Relaxed structures from a DFT study of Al at the Σ9 (111)/(-1-15)[1-10] asymmetric tilt grain boundary in fcc Cu

They can include metastable forms and reference structures, such as a clean host or a free molecule. Learned potentials proposed many of the starting structures, and made any amorphous part.

A bicrystal and its third vector (AlCu215), relaxed in r2SCAN:
216
Lattice="7.5851 0 0 0 13.1378 -0.0183 -0.0001 6.1119 25.0731" pbc="T T T"
Cu 1.905 10.533 0.306
Cu 4.434 10.534 0.305
Cu 6.962 10.533 0.307
Cu 0.641 3.865 0.582
Cu 3.17 3.865 0.583
Cu 5.698 3.865 0.582
Cu 0.641 8.378 0.711
Cu 3.17 8.378 0.711
Cu 5.698 8.378 0.711
Cu 1.905 6.091 0.761
Cu 4.434 6.091 0.761
Cu 6.962 6.091 0.761
Cu 0.641 12.718 0.768
Cu 3.169 12.719 0.769
Cu 5.698 12.719 0.769
Cu 1.905 1.757 0.879
Cu 4.434 1.757 0.88
Cu 6.962 1.757 0.879
Cu 0.641 9.879 2.621
Cu 3.17 9.879 2.621
Cu 5.698 9.879 2.621
Cu 1.905 3.277 2.794
Cu 4.434 3.277 2.795
Cu 6.962 3.277 2.794
Cu 0.641 5.424 2.792
Cu 3.17 5.425 2.792
Cu 5.698 5.425 2.792
Cu 1.905 7.645 2.752
Cu 4.434 7.645 2.752
Cu 6.962 7.645 2.752
Cu 1.905 12.006 2.766
Cu 4.434 12.006 2.766
Cu 6.962 12.006 2.766
Cu 0.641 1.054 2.871
Cu 3.169 1.055 2.871
Cu 5.698 1.055 2.871
Cu 1.906 9.129 4.746
Cu 4.434 9.13 4.746
Cu 6.962 9.129 4.746
Cu 0.641 6.92 4.81
Cu 3.17 6.92 4.809
Cu 5.698 6.92 4.81
Cu 0.641 11.29 4.803
Cu 3.169 11.291 4.804
Cu 5.698 11.291 4.804
Cu 0.641 2.541 4.879
Cu 3.169 2.542 4.88
Cu 5.698 2.542 4.88
Cu 1.906 4.721 4.875
Cu 4.434 4.722 4.874
Cu 6.962 4.721 4.875
Cu 1.905 13.478 4.878
Cu 4.434 13.478 4.879
Cu 6.962 13.478 4.878
Cu 0.641 8.394 6.833
Cu 3.17 8.395 6.832
Cu 5.698 8.395 6.832
Cu 1.906 1.812 6.948
Cu 4.434 1.813 6.949
Cu 6.962 1.812 6.948
Cu 1.906 6.198 6.885
Cu 4.434 6.199 6.884
Cu 6.962 6.198 6.885
Cu 1.905 10.566 6.867
Cu 4.434 10.567 6.867
Cu 6.963 10.566 6.867
Cu 0.641 12.757 6.894
Cu 3.17 12.76 6.897
Cu 5.698 12.76 6.897
Cu 0.641 3.983 6.961
Cu 3.171 3.984 6.962
Cu 5.697 3.984 6.962
Cu 0.641 5.475 8.936
Cu 3.173 5.472 8.938
Cu 5.695 5.472 8.938
Cu 1.907 7.687 8.91
Cu 4.434 7.688 8.91
Cu 6.961 7.687 8.91
Cu 0.642 9.83 8.946
Cu 3.17 9.832 8.946
Cu 5.698 9.832 8.946
Cu 1.906 12.04 8.908
Cu 4.434 12.042 8.91
Cu 6.962 12.04 8.908
Cu 0.641 14.227 8.994
Cu 3.173 14.232 8.999
Cu 5.695 14.232 8.999
Cu 1.91 3.232 9.08
Cu 4.434 3.23 9.088
Cu 6.958 3.232 9.08
Cu 0.642 7.009 10.937
Cu 3.171 7.004 10.938
Cu 5.698 7.004 10.938
Cu 0.642 11.329 10.911
Cu 3.172 11.327 10.911
Cu 5.697 11.327 10.911
Cu 1.912 4.743 10.97
Cu 4.434 4.731 10.976
Cu 6.956 4.743 10.97
Cu 1.912 13.507 11.005
Cu 4.434 13.512 11.007
Cu 6.956 13.507 11.005
Cu 1.906 9.217 11.132
Cu 4.434 9.214 11.13
Cu 6.962 9.217 11.132
Cu 3.177 15.718 11.443
Cu 5.692 15.718 11.443
Al 0.642 15.73 11.451
Cu 0.642 5.506 12.888
Cu 3.173 5.509 12.89
Cu 5.695 5.509 12.89
Cu 1.906 11.831 12.913
Cu 4.434 11.837 12.912
Cu 6.962 11.831 12.913
Cu 1.907 7.68 13.017
Cu 4.434 7.684 13.018
Cu 6.962 7.68 13.017
Cu 1.912 14.333 13.269
Cu 4.434 14.337 13.264
Cu 6.956 14.333 13.269
Cu 0.642 9.805 13.552
Cu 3.171 9.808 13.553
Cu 5.698 9.808 13.553
Cu 1.91 3.585 13.775
Cu 4.434 3.583 13.767
Cu 6.958 3.585 13.775
Cu 0.642 12.718 14.766
Cu 3.171 12.719 14.767
Cu 5.697 12.719 14.767
Cu 1.906 6.054 14.871
Cu 4.434 6.056 14.874
Cu 6.963 6.054 14.871
Cu 1.906 8.456 15.325
Cu 4.434 8.457 15.327
Cu 6.963 8.456 15.325
Cu 0.642 15.107 15.319
Cu 3.172 15.107 15.318
Cu 5.696 15.107 15.319
Cu 1.906 10.848 15.76
Cu 4.434 10.848 15.761
Cu 6.962 10.848 15.76
Cu 0.641 4.301 15.994
Cu 3.17 4.301 15.993
Cu 5.698 4.301 15.993
Cu 0.641 6.829 16.834
Cu 3.169 6.829 16.834
Cu 5.699 6.829 16.834
Cu 1.906 13.404 16.759
Cu 4.434 13.404 16.76
Cu 6.962 13.404 16.759
Cu 0.641 9.232 17.353
Cu 3.169 9.231 17.354
Cu 5.698 9.231 17.354
Cu 1.906 15.799 17.409
Cu 4.434 15.799 17.41
Cu 6.962 15.799 17.409
Cu 0.641 11.606 17.9
Cu 3.17 11.606 17.901
Cu 5.698 11.606 17.901
Cu 1.906 5.081 18.059
Cu 4.434 5.081 18.059
Cu 6.962 5.081 18.059
Cu 0.641 14.125 18.804
Cu 3.17 14.125 18.806
Cu 5.698 14.125 18.806
Cu 1.905 7.566 18.878
Cu 4.434 7.566 18.878
Cu 6.962 7.566 18.878
Cu 1.905 9.941 19.418
Cu 4.434 9.941 19.418
Cu 6.962 9.941 19.418
Cu 0.641 16.547 19.461
Cu 3.17 16.547 19.462
Cu 5.698 16.547 19.462
Cu 1.905 12.339 19.948
Cu 4.434 12.338 19.948
Cu 6.962 12.339 19.948
Cu 0.641 5.808 20.106
Cu 3.17 5.808 20.106
Cu 5.698 5.808 20.106
Cu 1.905 14.904 20.876
Cu 4.434 14.905 20.877
Cu 6.963 14.904 20.876
Cu 0.641 8.322 21.007
Cu 3.169 8.321 21.006
Cu 5.698 8.321 21.006
Cu 0.641 10.709 21.449
Cu 3.17 10.709 21.449
Cu 5.698 10.709 21.449
Cu 1.905 17.24 21.549
Cu 4.434 17.24 21.55
Cu 6.962 17.24 21.549
Cu 0.641 13.103 21.91
Cu 3.169 13.103 21.909
Cu 5.698 13.103 21.909
Cu 1.905 6.501 22.102
Cu 4.434 6.501 22.102
Cu 6.962 6.501 22.102
Cu 0.641 15.613 23.104
Cu 3.169 15.613 23.105
Cu 5.698 15.613 23.105
Cu 1.905 9.34 23.197
Cu 4.434 9.341 23.197
Cu 6.962 9.34 23.197
Cu 0.641 18.004 23.588
Cu 3.169 18.004 23.588
Cu 5.698 18.004 23.588
Cu 0.641 11.466 23.766
Cu 3.169 11.466 23.766
Cu 5.698 11.467 23.766
Cu 1.905 13.648 23.888
Cu 4.434 13.647 23.887
Cu 6.962 13.648 23.888
Cu 0.641 7.361 23.967
Cu 3.17 7.361 23.967
Cu 5.697 7.361 23.967
